Relaxed structures: P63/mmc Li3As(0001) on P63mc CdS(0001)A

4 cells of Li3As(0001) on 4 of CdS(0001)A, with [2-1-10] along [11-20]; the film is strained by −4.5% and −4.5% in the plane and −0.5% along its normal. The learned potential PET-MAD placed the film on the substrate, for up to three pairs of terminations. DFT then relaxed up to 6 Å on each side of the interface, with the rest of the substrate held and the rest of the film rigid, and the same atoms of each slab alone.

The interface (24 As, 28 Cd, 72 Li and 28 S atoms), relaxed in r2SCAN+rVV10:
152
Lattice="8.2985 0 0 -4.1492 7.1867 0 0 0 60.48" pbc="T T F"
Cd -0.046 2.396 7.593
S 4.141 4.8 8.539
S 1.917 1.288 8.892
S 6.326 1.283 8.884
S -0.015 4.651 8.885
Cd 4.116 2.537 9.555
Cd 2.183 5.931 9.557
Cd -2.21 5.95 9.565
Cd -0.032 2.422 10.293
S 4.149 2.393 12.165
S -2.072 5.99 12.171
S 2.071 5.99 12.168
S 0.004 2.391 12.665
Cd 2.075 1.198 13.089
Cd 6.224 1.198 13.089
Cd 0 4.791 13.089
Cd 4.149 4.791 13.089
S 2.075 1.198 15.629
S 6.224 1.198 15.629
S 0 4.791 15.629
S 4.149 4.791 15.629
Cd 0 2.396 16.469
Cd 4.149 2.396 16.469
Cd -2.075 5.989 16.469
Cd 2.075 5.989 16.469
S 0 2.396 19.01
S 4.149 2.396 19.01
S -2.075 5.989 19.01
S 2.075 5.989 19.01
Cd 2.075 1.198 19.849
Cd 6.224 1.198 19.849
Cd 0 4.791 19.849
Cd 4.149 4.791 19.849
S 2.075 1.198 22.39
S 6.224 1.198 22.39
S 0 4.791 22.39
S 4.149 4.791 22.39
Cd 0 2.396 23.23
Cd 4.149 2.396 23.23
Cd -2.075 5.989 23.23
Cd 2.075 5.989 23.23
S 2.075 5.991 25.744
S -0.014 2.405 25.772
S 4.165 2.405 25.772
S -2.074 5.97 25.772
Cd 2.074 1.198 26.507
Cd 6.223 1.178 26.603
Cd 0.019 4.803 26.603
Cd 4.128 4.804 26.603
S 6.236 1.1 29.134
S 2.084 1.19 29.069
S 0.1 4.839 29.135
S 4.067 4.842 29.135
Cd -0.017 2.411 29.93
Cd 4.189 2.411 29.926
Cd -2.064 5.942 29.929
Li 2.089 4.388 30.542
Li 0.699 6.796 30.547
Li 3.477 6.794 30.555
Li 6.228 3.575 31.467
Li 2.083 1.187 31.916
Li 0.035 4.795 32.443
Li 6.232 1.159 32.492
Li 4.131 4.795 32.463
As 2.08 5.982 32.548
As -0.007 2.394 32.569
As 4.165 2.393 32.565
As -2.069 5.965 32.566
Li 0.04 0.008 33.59
Li 4.119 0.006 33.587
Li 2.078 3.551 33.589
Li -2.066 3.593 33.841
Li 0.039 2.371 35.128
Li 4.123 2.371 35.126
Li -2.068 6.02 35.129
Li 2.079 5.982 35.077
Li 2.081 1.192 36.363
Li 6.23 1.192 36.363
As -2.068 3.587 36.364
As 2.081 3.587 36.364
Li 0.006 4.785 36.363
Li 4.156 4.785 36.363
As -4.143 7.18 36.364
As 0.006 7.18 36.364
Li 0.006 2.389 37.631
Li 4.156 2.389 37.631
Li -2.068 5.982 37.631
Li 2.081 5.982 37.631
Li -2.068 3.587 38.95
Li 2.081 3.587 38.95
Li -4.143 7.18 38.95
Li 0.006 7.18 38.95
Li 2.081 1.192 40.217
Li 6.23 1.192 40.217
As 0.007 2.389 40.218
As 4.156 2.389 40.218
Li 0.006 4.785 40.217
Li 4.155 4.785 40.217
As -2.068 5.983 40.218
As 2.081 5.983 40.218
Li -2.068 3.587 41.485
Li 2.081 3.587 41.485
Li -4.143 7.18 41.485
Li 0.006 7.18 41.485
Li 0.006 2.389 42.804
Li 4.155 2.389 42.804
Li -2.068 5.982 42.804
Li 2.081 5.982 42.804
Li 2.081 1.192 44.07
Li 6.23 1.192 44.07
As -2.068 3.587 44.072
As 2.081 3.587 44.072
Li 0.006 4.785 44.07
Li 4.156 4.785 44.07
As -4.143 7.18 44.072
As 0.006 7.18 44.072
Li 0.006 2.389 45.339
Li 4.156 2.389 45.339
Li -2.068 5.982 45.339
Li 2.081 5.982 45.339
Li -2.068 3.587 46.658
Li 2.081 3.587 46.658
Li -4.143 7.18 46.658
Li 0.006 7.18 46.658
Li 2.081 1.192 47.924
Li 6.23 1.192 47.924
As 0.007 2.389 47.925
As 4.156 2.389 47.925
Li 0.006 4.785 47.924
Li 4.155 4.785 47.924
As -2.068 5.983 47.925
As 2.081 5.983 47.925
Li -2.07 3.587 49.195
Li 2.08 3.587 49.195
Li -4.144 7.18 49.195
Li 0.005 7.18 49.195
Li 0.006 2.387 50.488
Li 4.155 2.387 50.488
Li -2.069 5.98 50.488
Li 2.08 5.98 50.488
Li 2.082 1.19 51.689
Li 6.231 1.19 51.689
Li 0.007 4.784 51.689
Li 4.156 4.784 51.689
As -2.068 3.585 51.807
As 2.081 3.585 51.807
As -4.143 7.179 51.807
As 0.007 7.179 51.807
Li 0.008 2.388 52.972
Li 4.157 2.388 52.972
Li -2.066 5.981 52.972
Li 2.083 5.981 52.972

The strained slab of P63/mmc Li3As(0001) alone (24 As and 72 Li atoms), relaxed in r2SCAN+rVV10:
96
Lattice="8.2985 0 0 -4.1492 7.1867 0 0 0 35.84" pbc="T T F"
Li 4.145 0.021 7.061
Li 2.119 3.582 7.058
Li 6.192 3.598 7.06
Li -4.132 7.163 7.054
As 0.008 2.392 8.209
As 4.153 2.395 8.222
As -2.07 5.988 8.216
As 2.081 5.987 8.211
Li 6.234 1.192 8.317
Li 0.009 4.785 8.253
Li 2.084 1.193 8.368
Li 4.159 4.786 8.42
Li -0.003 0.015 9.541
Li -2.033 3.583 9.543
Li 2.045 3.599 9.544
Li 0.016 7.16 9.546
Li 0.006 2.39 10.871
Li 4.157 2.391 10.86
Li -2.07 5.986 10.863
Li 2.083 5.985 10.865
Li 2.082 1.194 12.149
Li 6.231 1.194 12.149
Li 0.007 4.787 12.149
Li 4.157 4.787 12.149
As -2.068 3.589 12.15
As 2.082 3.589 12.15
As -4.142 7.183 12.15
As 0.007 7.183 12.15
Li 0.007 2.391 13.417
Li 4.156 2.391 13.417
Li -2.067 5.984 13.417
Li 2.082 5.984 13.417
Li -2.067 3.589 14.736
Li 2.082 3.589 14.736
Li -4.142 7.183 14.736
Li 0.007 7.183 14.736
Li 2.082 1.194 16.003
Li 6.231 1.194 16.003
As 0.007 2.391 16.004
As 4.157 2.391 16.004
Li 0.007 4.787 16.003
Li 4.156 4.787 16.003
As -2.067 5.985 16.004
As 2.082 5.985 16.004
Li -2.067 3.589 17.271
Li 2.082 3.589 17.271
Li -4.142 7.182 17.271
Li 0.007 7.182 17.271
Li 0.007 2.391 18.59
Li 4.156 2.391 18.59
Li -2.068 5.984 18.59
Li 2.082 5.984 18.59
Li 2.082 1.194 19.856
Li 6.231 1.194 19.856
As -2.068 3.589 19.858
As 2.082 3.589 19.858
Li 0.007 4.787 19.856
Li 4.157 4.787 19.856
As -4.142 7.183 19.858
As 0.007 7.183 19.858
Li 0.007 2.391 21.124
Li 4.156 2.391 21.124
Li -2.067 5.984 21.124
Li 2.082 5.984 21.124
Li -2.067 3.589 22.443
Li 2.082 3.589 22.443
Li -4.142 7.183 22.443
Li 0.007 7.183 22.443
Li 2.082 1.194 23.71
Li 6.231 1.194 23.71
As 0.007 2.391 23.711
As 4.157 2.391 23.711
Li 0.007 4.787 23.71
Li 4.156 4.787 23.71
As -2.067 5.985 23.711
As 2.082 5.985 23.711
Li -2.069 3.589 24.981
Li 2.08 3.589 24.981
Li -4.143 7.182 24.981
Li 0.006 7.182 24.981
Li 0.007 2.389 26.274
Li 4.156 2.389 26.274
Li -2.068 5.983 26.274
Li 2.081 5.983 26.274
Li 2.083 1.193 27.475
Li 6.232 1.193 27.475
Li 0.008 4.786 27.475
Li 4.157 4.786 27.475
As -2.067 3.588 27.593
As 2.082 3.588 27.593
As -4.142 7.181 27.593
As 0.007 7.181 27.593
Li 0.009 2.39 28.758
Li 4.158 2.39 28.758
Li -2.066 5.984 28.758
Li 2.084 5.984 28.758

The interface (24 As, 28 Cd, 72 Li and 28 S atoms), relaxed in r2SCAN+rVV10:
152
Lattice="8.2985 0 0 -4.1492 7.1867 0 0 0 60.48" pbc="T T F"
S 2.058 1.144 7.827
S -0.062 4.819 7.83
S 4.183 4.824 7.831
Cd 0.375 2.621 8.812
Cd 3.745 2.622 8.807
Cd 2.059 5.546 8.807
Cd -2.087 5.992 8.788
S -0.014 2.397 11.302
S 4.146 2.396 11.299
S 2.067 5.999 11.298
S -2.083 5.993 11.353
Cd 2.066 1.191 12.135
Cd 6.214 1.201 12.134
Cd -0.017 4.802 12.134
Cd 4.15 4.799 12.134
S 2.075 1.198 14.675
S 6.224 1.198 14.675
S 0 4.791 14.675
S 4.149 4.791 14.675
Cd 0 2.396 15.515
Cd 4.149 2.396 15.515
Cd -2.075 5.989 15.515
Cd 2.075 5.989 15.515
S 0 2.396 18.056
S 4.149 2.396 18.056
S -2.075 5.989 18.056
S 2.075 5.989 18.056
Cd 2.075 1.198 18.896
Cd 6.224 1.198 18.896
Cd 0 4.791 18.896
Cd 4.149 4.791 18.896
S 2.075 1.198 21.436
S 6.224 1.198 21.436
S 0 4.791 21.436
S 4.149 4.791 21.436
Cd 0 2.396 22.276
Cd 4.149 2.396 22.276
Cd -2.075 5.989 22.276
Cd 2.075 5.989 22.276
S 0 2.396 24.817
S 4.149 2.396 24.817
S -2.075 5.989 24.817
S 2.075 5.989 24.817
Cd 2.117 1.174 25.622
Cd 6.186 1.177 25.556
Cd -0.001 4.842 25.624
Cd 4.153 4.794 25.7
S 5.893 1.02 28.11
Cd -0.189 2.317 28.06
S 2.093 1.16 28.185
S -0.024 4.87 28.192
S 4.208 4.836 28.341
Cd 4.063 2.444 29.19
Cd 2.078 5.919 29.195
Cd -2.01 6.042 29.312
S -0.322 2.237 30.583
Li 6.014 1.092 30.707
Li 1.913 1.481 30.896
Li 0.153 4.543 30.888
Li 4.126 4.783 30.944
Li -0.039 0.257 31.984
Li -1.879 3.449 31.995
As 4.168 2.413 32.099
As -2.095 5.983 32.081
As 2.088 6.008 32.094
Li -0.032 7.182 32.133
Li 2.154 3.648 32.674
As 0.155 2.486 33.132
Li 4.288 4.883 33.481
Li 2.094 1.093 33.665
Li 6.279 1.234 33.652
Li -0.086 4.867 33.663
Li 4.116 2.409 35.052
Li -2.101 5.979 35.14
Li 2.063 5.963 35.055
Li -0.053 2.375 35.4
As 2.041 1.185 36.367
As 6.191 1.185 36.367
Li 2.041 3.58 36.366
Li 6.191 3.58 36.366
As -0.033 4.778 36.367
As 4.116 4.778 36.367
Li -0.033 7.174 36.366
Li 4.116 7.174 36.366
Li -0.033 2.382 37.634
Li 4.116 2.382 37.634
Li -2.108 5.976 37.634
Li 2.042 5.976 37.634
Li 2.041 1.185 38.953
Li 6.191 1.185 38.953
Li -0.033 4.778 38.953
Li 4.116 4.778 38.953
As -0.033 2.383 40.221
As 4.116 2.383 40.221
Li 2.041 3.58 40.22
Li 6.19 3.58 40.22
As -2.108 5.976 40.221
As 2.042 5.976 40.221
Li -0.034 7.174 40.22
Li 4.116 7.174 40.22
Li 2.042 1.185 41.488
Li 6.191 1.185 41.488
Li -0.033 4.778 41.488
Li 4.116 4.778 41.488
Li -0.033 2.382 42.807
Li 4.116 2.382 42.807
Li -2.108 5.975 42.807
Li 2.042 5.975 42.807
As 2.041 1.185 44.075
As 6.191 1.185 44.075
Li 2.041 3.58 44.073
Li 6.191 3.58 44.073
As -0.033 4.778 44.075
As 4.116 4.778 44.075
Li -0.033 7.174 44.073
Li 4.116 7.174 44.073
Li -0.033 2.382 45.341
Li 4.116 2.382 45.341
Li -2.108 5.976 45.341
Li 2.042 5.976 45.341
Li 2.041 1.185 46.66
Li 6.191 1.185 46.66
Li -0.033 4.778 46.66
Li 4.116 4.778 46.66
As -0.033 2.383 47.928
As 4.116 2.383 47.928
Li 2.041 3.58 47.927
Li 6.19 3.58 47.927
As -2.108 5.976 47.928
As 2.042 5.976 47.928
Li -0.034 7.174 47.927
Li 4.116 7.174 47.927
Li 2.041 1.183 49.198
Li 6.19 1.183 49.198
Li -0.034 4.777 49.198
Li 4.116 4.777 49.198
Li -0.032 2.381 50.491
Li 4.118 2.381 50.491
Li -2.106 5.974 50.491
Li 2.043 5.974 50.491
Li 2.043 3.58 51.692
Li 6.192 3.58 51.692
Li -0.032 7.174 51.692
Li 4.117 7.174 51.692
As 2.043 1.184 51.81
As 6.192 1.184 51.81
As -0.032 4.777 51.81
As 4.117 4.777 51.81
Li -0.031 2.384 52.975
Li 4.118 2.384 52.975
Li -2.106 5.977 52.975
Li 2.043 5.977 52.975
